Relaxed structures from a DFT study of gaseous OsH3; name: osmium trihydride

They can include metastable forms and fragments. An ion may have rearranged or come apart. Learned potentials proposed many of the starting structures.

The neutral form of OsH3 (3 H and 1 Os atoms, doublet), relaxed in ωB97X-D3(BJ):
4
pbc="F F F"
Os 0.085 0.109 0.474
H 0.361 -1.405 0.087
H -1.407 0.361 -0.002
H 0.961 0.935 -0.558

The cation of OsH3 (3 H and 1 Os atoms, charge +1, triplet), relaxed in ωB97X-D3(BJ):
4
pbc="F F F"
Os 0.186 0.047 0.824
H 0.322 -1.314 0.048
H -0.836 0.502 -0.293
H 0.328 0.764 -0.578

The anion of OsH3 (3 H and 1 Os atoms, charge -1, triplet), relaxed in ωB97X-D3(BJ):
4
pbc="F F F"
Os -0.214 0.043 0.002
H 0.841 -1.198 -0.224
H -1.913 0.591 -0.172
H 1.286 0.563 0.393
